Relaxed surfaces of FeCrMnSi3Al3 (C2/m)

Miller indices refer to the conventional cell with roughly a = 12.7 Å, b = 4.2 Å, c = 8.0 Å, beta = 90.1°. A slab's termination, or an adsorbate's site, needn't be the most stable one. Unless it was free, the lattice is the bulk crystal's, which may come from another functional.

A (001) slab (12 Al, 4 Cr, 4 Fe, 4 Mn and 12 Si atoms), relaxed in r2SCAN:
36
Lattice="4.2487 0 0 -2.1243 6.3824 0 0 0 28.6895" pbc="T T F"
Al 0 1.023 7.148
Al 2.124 3.267 7.174
Al 0 5.283 7.161
Cr 2.124 1.048 8.484
Mn 0 3.23 8.562
Fe 2.124 5.294 8.635
Si 0 1.082 9.65
Si 2.124 3.159 9.676
Si 0 5.332 9.696
Si 2.124 1.054 11.015
Si 0 3.217 11.024
Si 2.124 5.3 11.031
Fe 0 1.087 12.128
Mn 2.124 3.153 12.132
Cr 0 5.336 12.156
Al 0 3.188 13.534
Al 2.124 5.313 13.523
Al 2.124 1.072 13.56
Al 0 5.31 15.13
Al 0 1.07 15.166
Al 2.124 3.195 15.155
Cr 2.124 1.047 16.534
Mn 0 3.229 16.557
Fe 2.124 5.295 16.561
Si 0 1.082 17.658
Si 2.124 3.165 17.666
Si 0 5.329 17.675
Si 2.124 1.05 18.994
Si 0 3.224 19.014
Si 2.124 5.3 19.039
Fe 0 1.089 20.054
Mn 2.124 3.153 20.127
Cr 0 5.335 20.206
Al 2.124 1.1 21.529
Al 0 3.116 21.516
Al 2.124 5.359 21.542

A (100) slab (12 Al, 4 Cr, 4 Fe, 4 Mn and 12 Si atoms), relaxed in r2SCAN:
36
Lattice="4.2487 0 0 0 7.995 0 0 0 24.946" pbc="T T F"
Cr 0 1.779 7.116
Al 2.124 3.244 7.144
Al 0 4.797 7.104
Si 0 7.279 7.124
Si 2.124 0.622 7.194
Fe 2.124 6.194 7.312
Si 0 0.662 9.23
Mn 2.124 1.777 9.301
Al 0 3.178 9.26
Al 2.124 4.811 9.302
Mn 0 6.213 9.285
Si 2.124 7.311 9.317
Si 2.124 0.662 11.416
Fe 0 1.789 11.38
Al 2.124 3.202 11.402
Al 0 4.81 11.403
Cr 2.124 6.19 11.436
Si 0 7.313 11.387
Cr 2.124 1.805 13.51
Al 0 3.185 13.543
Al 2.124 4.793 13.544
Si 2.124 7.333 13.53
Si 0 0.682 13.559
Fe 0 6.206 13.566
Si 2.124 0.684 15.629
Al 2.124 3.184 15.644
Mn 2.124 6.218 15.645
Mn 0 1.782 15.661
Al 0 4.817 15.686
Si 0 7.333 15.716
Fe 2.124 1.801 17.634
Si 0 0.716 17.822
Al 0 3.198 17.842
Al 2.124 4.751 17.802
Cr 0 6.216 17.83
Si 2.124 7.373 17.752
